Relaxed structures from a DFT study of the reaction Si2H6(g) → SiH3* + SiH3* (dissociative adsorption; SiH3 goes to the Si atom and SiH3 to the Ge atom) at the two atoms of one dimer (bare Si and bare Ge) on otherwise H-covered Si0.5Ge0.5(001)-2×1, strained to the lattice of Si (−2.0%)

They can include metastable forms and reference structures, such as a clean host or a free molecule. Learned potentials proposed many of the starting structures, and made any amorphous part.

A slab (Ge56H52Si58), relaxed in r2SCAN+rVV10 with the first 64 atoms held:
166
Lattice="15.3748 0 0 0 15.3748 0 0 0 27.5" pbc="T T F"
H 1.922 0.803 6.033
H 5.766 0.766 6
H 9.609 0.803 6.033
H 13.453 0.766 6
H 1.922 3.04 6.033
H 9.609 3.04 6.033
H 5.766 3.078 6
H 13.453 3.078 6
H 1.922 4.647 6.033
H 5.766 4.647 6.033
H 9.609 4.61 6
H 13.453 4.61 6
H 1.922 6.884 6.033
H 5.766 6.884 6.033
H 9.609 6.921 6
H 13.453 6.921 6
H 1.922 8.453 6
H 5.766 8.453 6
H 9.609 8.453 6
H 13.453 8.491 6.033
H 13.453 10.728 6.033
H 1.922 10.765 6
H 5.766 10.765 6
H 9.609 10.765 6
H 1.922 12.335 6.033
H 5.766 12.335 6.033
H 9.609 12.297 6
H 13.453 12.335 6.033
H 1.922 14.571 6.033
H 5.766 14.571 6.033
H 9.609 14.609 6
H 13.453 14.571 6.033
Si 1.922 1.922 7.018
Ge 5.766 1.922 7.018
Si 9.609 1.922 7.018
Ge 13.453 1.922 7.018
Si 1.922 5.766 7.018
Si 5.766 5.766 7.018
Ge 9.609 5.766 7.018
Ge 13.453 5.766 7.018
Ge 1.922 9.609 7.018
Ge 5.766 9.609 7.018
Ge 9.609 9.609 7.018
Si 13.453 9.609 7.018
Si 1.922 13.453 7.018
Si 5.766 13.453 7.018
Ge 9.609 13.453 7.018
Si 13.453 13.453 7.018
Si 0 1.922 8.424
Ge 3.844 1.922 8.424
Si 7.687 1.922 8.424
Ge 11.531 1.922 8.424
Ge 0 5.766 8.424
Si 3.844 5.766 8.424
Ge 7.687 5.766 8.424
Ge 11.531 5.766 8.424
Ge 0 9.609 8.424
Si 3.844 9.609 8.424
Si 7.687 9.609 8.424
Si 11.531 9.609 8.424
Ge 0 13.453 8.424
Ge 3.844 13.453 8.424
Si 7.687 13.453 8.424
Si 11.531 13.453 8.424
Si 7.685 0.002 9.784
Si 15.343 0.028 9.808
Ge 7.654 3.818 9.835
Si 11.574 3.844 9.83
Ge 15.311 3.815 9.842
Si 3.864 3.87 9.79
Ge 3.843 7.689 9.816
Ge 7.689 7.714 9.843
Ge 11.555 7.717 9.844
Si 15.368 7.688 9.819
Ge 3.853 11.499 9.837
Si 7.693 11.528 9.781
Si 11.545 11.533 9.774
Si 15.358 11.528 9.821
Ge 3.845 0 9.87
Ge 11.561 15.343 9.858
Si 1.893 7.71 11.144
Si 1.89 11.505 11.143
Si 9.62 11.543 11.098
Si 9.574 15.365 11.149
Si 1.869 0.016 11.152
Ge 1.946 3.82 11.153
Ge 9.635 3.824 11.177
Si 9.62 7.727 11.185
Ge 5.719 3.844 11.31
Si 13.415 3.82 11.301
Ge 5.761 7.696 11.325
Ge 13.501 7.704 11.308
Ge 5.813 11.523 11.291
Ge 13.445 11.534 11.268
Ge 5.81 15.37 11.304
Si 13.493 15.373 11.283
Si 1.923 1.894 12.509
Si 9.6 1.88 12.504
Ge 1.908 5.793 12.518
Si 1.906 9.608 12.482
Si 9.653 9.652 12.466
Ge 1.902 13.445 12.487
Si 9.591 13.442 12.453
Ge 9.655 5.805 12.554
Si 13.441 1.903 12.671
Si 13.469 9.625 12.733
Si 13.488 13.475 12.689
Ge 5.728 1.919 12.799
Ge 13.458 5.737 12.764
Ge 5.759 5.772 12.805
Ge 5.772 9.613 12.811
Ge 5.786 13.441 12.797
Ge 11.455 13.459 13.943
Ge 0.058 1.942 13.992
Si 3.679 1.896 14.041
Ge 11.452 1.928 13.995
Si 0.097 5.773 14.049
Ge 11.459 9.511 14.032
Si 0.094 9.609 13.972
Si 3.683 9.6 14.017
Si 7.869 9.656 13.991
Si 0.065 13.416 14.007
Si 3.718 13.439 14.031
Si 7.85 13.425 14.025
Ge 7.809 1.894 14.074
Ge 3.721 5.792 14.132
Ge 7.795 5.782 14.153
Ge 11.464 5.862 14.164
Si 8.746 7.765 15.052
Si 0.643 7.715 15.244
Si 0.637 11.507 15.233
Ge 3.058 3.794 15.341
Si 10.931 3.844 15.292
Si 0.63 3.861 15.28
Si 3.041 7.749 15.297
Ge 3.079 11.522 15.283
Si 8.456 11.532 15.259
Ge 10.889 11.516 15.264
Ge 0.633 15.339 15.291
Ge 3.12 15.347 15.312
Si 8.414 15.312 15.292
Ge 10.845 15.359 15.303
Ge 8.506 3.815 15.393
Ge 11.108 7.745 15.764
H 5.927 9.012 16.398
H 0.078 7.756 16.625
H 0.071 11.487 16.614
H 7.867 11.502 16.633
H 11.493 3.744 16.672
H 0.052 3.828 16.656
H 5.553 5.4 16.748
H 3.539 7.818 16.706
H 8.075 7.903 16.722
H 3.639 11.498 16.715
H 11.455 11.579 16.692
H 7.849 15.283 16.673
H 11.448 15.323 16.714
H 0.051 15.356 16.713
H 3.682 15.353 16.741
H 3.599 3.731 16.777
H 7.942 3.786 16.823
Si 6.71 8.238 17.387
Si 5.823 6.164 17.987
H 7.12 9.104 18.52
H 6.828 5.458 18.819
H 4.573 6.358 18.761

A slab (Ge56H52Si58), relaxed in r2SCAN+rVV10 with the first 64 atoms held:
166
Lattice="15.3748 0 0 0 15.3748 0 0 0 27.5" pbc="T T F"
H 1.922 0.803 6.033
H 5.766 0.766 6
H 9.609 0.803 6.033
H 13.453 0.766 6
H 1.922 3.04 6.033
H 9.609 3.04 6.033
H 5.766 3.078 6
H 13.453 3.078 6
H 1.922 4.647 6.033
H 5.766 4.647 6.033
H 9.609 4.61 6
H 13.453 4.61 6
H 1.922 6.884 6.033
H 5.766 6.884 6.033
H 9.609 6.921 6
H 13.453 6.921 6
H 1.922 8.453 6
H 5.766 8.453 6
H 9.609 8.453 6
H 13.453 8.491 6.033
H 13.453 10.728 6.033
H 1.922 10.765 6
H 5.766 10.765 6
H 9.609 10.765 6
H 1.922 12.335 6.033
H 5.766 12.335 6.033
H 9.609 12.297 6
H 13.453 12.335 6.033
H 1.922 14.571 6.033
H 5.766 14.571 6.033
H 9.609 14.609 6
H 13.453 14.571 6.033
Si 1.922 1.922 7.018
Ge 5.766 1.922 7.018
Si 9.609 1.922 7.018
Ge 13.453 1.922 7.018
Si 1.922 5.766 7.018
Si 5.766 5.766 7.018
Ge 9.609 5.766 7.018
Ge 13.453 5.766 7.018
Ge 1.922 9.609 7.018
Ge 5.766 9.609 7.018
Ge 9.609 9.609 7.018
Si 13.453 9.609 7.018
Si 1.922 13.453 7.018
Si 5.766 13.453 7.018
Ge 9.609 13.453 7.018
Si 13.453 13.453 7.018
Si 0 1.922 8.424
Ge 3.844 1.922 8.424
Si 7.687 1.922 8.424
Ge 11.531 1.922 8.424
Ge 0 5.766 8.424
Si 3.844 5.766 8.424
Ge 7.687 5.766 8.424
Ge 11.531 5.766 8.424
Ge 0 9.609 8.424
Si 3.844 9.609 8.424
Si 7.687 9.609 8.424
Si 11.531 9.609 8.424
Ge 0 13.453 8.424
Ge 3.844 13.453 8.424
Si 7.687 13.453 8.424
Si 11.531 13.453 8.424
Si 7.684 0.002 9.782
Si 15.344 0.029 9.808
Ge 7.656 3.818 9.833
Si 11.581 3.843 9.829
Ge 15.312 3.815 9.843
Si 3.862 3.869 9.788
Ge 3.842 7.69 9.816
Ge 7.69 7.715 9.844
Ge 11.555 7.718 9.846
Si 15.366 7.688 9.82
Ge 3.851 11.499 9.837
Si 7.692 11.528 9.781
Si 11.543 11.531 9.778
Si 15.356 11.528 9.822
Ge 3.844 0 9.869
Ge 11.563 15.344 9.857
Si 1.891 7.713 11.143
Si 1.888 11.507 11.143
Si 9.616 11.534 11.103
Si 9.576 15.362 11.145
Si 1.87 0.02 11.154
Ge 1.947 3.823 11.154
Ge 9.641 3.816 11.168
Si 9.619 7.724 11.19
Si 13.495 0.002 11.285
Ge 5.719 3.842 11.303
Si 13.418 3.824 11.306
Ge 5.762 7.7 11.322
Ge 13.5 7.704 11.314
Ge 5.811 11.525 11.287
Ge 13.444 11.532 11.271
Ge 5.809 15.369 11.3
Si 9.588 13.439 12.448
Si 1.926 1.898 12.512
Si 9.605 1.876 12.5
Ge 1.908 5.797 12.517
Ge 9.659 5.792 12.544
Si 1.904 9.611 12.482
Si 9.644 9.645 12.483
Ge 1.901 13.448 12.486
Si 13.445 1.907 12.678
Si 13.47 9.624 12.742
Si 13.491 13.477 12.687
Ge 5.726 1.918 12.792
Ge 13.463 5.739 12.776
Ge 5.755 5.77 12.79
Ge 5.766 9.618 12.809
Ge 5.784 13.441 12.795
Ge 11.453 13.463 13.934
Si 3.684 1.902 14.043
Ge 11.452 1.928 13.999
Ge 0.064 1.95 13.999
Ge 11.457 9.516 14.042
Si 0.098 9.608 13.979
Si 3.681 9.605 14.013
Si 7.851 9.662 14.01
Si 0.066 13.42 14.008
Si 3.717 13.442 14.029
Si 7.849 13.424 14.022
Ge 7.809 1.887 14.061
Si 0.107 5.779 14.06
Ge 3.725 5.801 14.122
Ge 7.794 5.761 14.122
Ge 11.457 5.852 14.165
Si 8.701 7.746 15.047
Si 0.639 11.512 15.233
Ge 3.082 3.806 15.342
Si 10.915 3.841 15.299
Si 0.65 3.867 15.289
Si 0.667 7.72 15.255
Si 3.069 7.753 15.306
Ge 3.08 11.526 15.282
Si 8.455 11.539 15.27
Ge 10.89 11.528 15.262
Ge 0.637 15.342 15.292
Si 8.411 15.311 15.287
Ge 3.124 15.35 15.311
Ge 10.842 15.358 15.3
Ge 8.488 3.806 15.385
Ge 11.066 7.738 15.744
H 7.752 7.996 16.53
H 0.096 7.761 16.634
H 0.073 11.493 16.614
H 7.866 11.524 16.644
H 11.475 3.744 16.681
H 0.071 3.832 16.664
H 3.601 7.819 16.701
H 3.639 11.504 16.713
H 11.474 11.612 16.682
H 7.845 15.286 16.668
H 11.445 15.315 16.712
H 0.056 15.357 16.715
H 3.686 15.352 16.741
H 3.645 3.763 16.771
H 7.901 3.771 16.806
H 8.746 6.086 17.687
Si 8.191 7.436 17.922
H 9.919 10.09 18.023
H 6.849 7.312 18.552
Si 9.617 8.981 18.954
H 10.851 8.296 19.397
H 8.893 9.514 20.139

A slab (Ge56H52Si58), relaxed in r2SCAN+rVV10 with the first 64 atoms held:
166
Lattice="15.3748 0 0 0 15.3748 0 0 0 27.5" pbc="T T F"
H 1.922 0.803 6.033
H 5.766 0.766 6
H 9.609 0.803 6.033
H 13.453 0.766 6
H 1.922 3.04 6.033
H 9.609 3.04 6.033
H 5.766 3.078 6
H 13.453 3.078 6
H 1.922 4.647 6.033
H 5.766 4.647 6.033
H 9.609 4.61 6
H 13.453 4.61 6
H 1.922 6.884 6.033
H 5.766 6.884 6.033
H 9.609 6.921 6
H 13.453 6.921 6
H 1.922 8.453 6
H 5.766 8.453 6
H 9.609 8.453 6
H 13.453 8.491 6.033
H 13.453 10.728 6.033
H 1.922 10.765 6
H 5.766 10.765 6
H 9.609 10.765 6
H 1.922 12.335 6.033
H 5.766 12.335 6.033
H 9.609 12.297 6
H 13.453 12.335 6.033
H 1.922 14.571 6.033
H 5.766 14.571 6.033
H 9.609 14.609 6
H 13.453 14.571 6.033
Si 1.922 1.922 7.018
Ge 5.766 1.922 7.018
Si 9.609 1.922 7.018
Ge 13.453 1.922 7.018
Si 1.922 5.766 7.018
Si 5.766 5.766 7.018
Ge 9.609 5.766 7.018
Ge 13.453 5.766 7.018
Ge 1.922 9.609 7.018
Ge 5.766 9.609 7.018
Ge 9.609 9.609 7.018
Si 13.453 9.609 7.018
Si 1.922 13.453 7.018
Si 5.766 13.453 7.018
Ge 9.609 13.453 7.018
Si 13.453 13.453 7.018
Si 0 1.922 8.424
Ge 3.844 1.922 8.424
Si 7.687 1.922 8.424
Ge 11.531 1.922 8.424
Ge 0 5.766 8.424
Si 3.844 5.766 8.424
Ge 7.687 5.766 8.424
Ge 11.531 5.766 8.424
Ge 0 9.609 8.424
Si 3.844 9.609 8.424
Si 7.687 9.609 8.424
Si 11.531 9.609 8.424
Ge 0 13.453 8.424
Ge 3.844 13.453 8.424
Si 7.687 13.453 8.424
Si 11.531 13.453 8.424
Si 7.685 0.002 9.783
Si 15.344 0.029 9.809
Ge 7.656 3.817 9.833
Si 11.581 3.843 9.829
Ge 15.311 3.815 9.844
Si 3.862 3.869 9.788
Ge 3.842 7.69 9.815
Ge 7.69 7.715 9.843
Ge 11.556 7.718 9.846
Si 15.366 7.688 9.82
Ge 3.851 11.499 9.837
Si 7.692 11.528 9.78
Si 11.543 11.531 9.778
Si 15.356 11.527 9.822
Ge 3.844 0 9.87
Ge 11.563 15.344 9.858
Si 1.892 7.713 11.143
Si 1.887 11.507 11.143
Si 9.616 11.535 11.102
Si 9.575 15.362 11.148
Si 1.87 0.02 11.153
Ge 1.947 3.823 11.154
Ge 9.641 3.815 11.168
Si 9.62 7.725 11.187
Si 13.495 0.002 11.285
Ge 5.719 3.841 11.303
Si 13.417 3.824 11.308
Ge 5.761 7.7 11.32
Ge 13.502 7.704 11.314
Ge 5.811 11.526 11.286
Ge 13.443 11.531 11.272
Ge 5.81 15.37 11.301
Si 1.926 1.898 12.512
Si 9.604 1.877 12.503
Ge 1.909 5.797 12.518
Ge 9.663 5.792 12.54
Si 1.904 9.611 12.481
Si 9.647 9.646 12.479
Ge 1.901 13.448 12.486
Si 9.588 13.439 12.45
Si 13.445 1.907 12.678
Si 13.47 9.622 12.743
Si 13.49 13.476 12.688
Ge 5.727 1.918 12.794
Ge 13.463 5.74 12.777
Ge 5.755 5.77 12.789
Ge 5.766 9.618 12.806
Ge 5.784 13.441 12.795
Ge 11.454 13.462 13.936
Si 3.684 1.902 14.043
Ge 11.452 1.929 14
Ge 0.065 1.95 13.999
Ge 11.456 9.512 14.043
Si 0.099 9.608 13.98
Si 3.682 9.605 14.013
Si 7.853 9.66 14.004
Si 0.066 13.42 14.008
Si 3.717 13.443 14.029
Si 7.848 13.423 14.024
Ge 7.808 1.889 14.068
Si 0.108 5.779 14.061
Ge 3.727 5.8 14.122
Ge 7.797 5.76 14.115
Ge 11.457 5.857 14.165
Si 8.706 7.744 15.038
Si 0.639 11.511 15.233
Ge 3.083 3.806 15.342
Si 10.919 3.844 15.298
Si 0.651 3.867 15.29
Si 0.669 7.72 15.256
Si 3.072 7.754 15.305
Ge 3.08 11.526 15.282
Si 8.456 11.535 15.267
Ge 10.891 11.525 15.262
Ge 0.637 15.342 15.292
Si 8.412 15.309 15.29
Ge 3.124 15.35 15.312
Ge 10.842 15.358 15.302
Ge 8.491 3.811 15.388
Ge 11.068 7.739 15.756
H 7.674 7.968 16.481
H 0.099 7.761 16.635
H 0.074 11.493 16.614
H 7.868 11.513 16.642
H 11.479 3.748 16.679
H 0.073 3.831 16.665
H 3.605 7.82 16.7
H 3.641 11.504 16.712
H 11.468 11.604 16.685
H 7.846 15.282 16.671
H 11.445 15.314 16.714
H 0.057 15.357 16.715
H 3.686 15.352 16.741
H 3.647 3.763 16.771
H 7.906 3.791 16.81
H 8.783 6.251 17.822
Si 8.02 7.512 17.93
H 10.006 9.993 18.082
H 6.654 7.229 18.444
Si 9.084 9.298 19.004
H 8.03 10.226 19.482
H 9.825 8.749 20.166
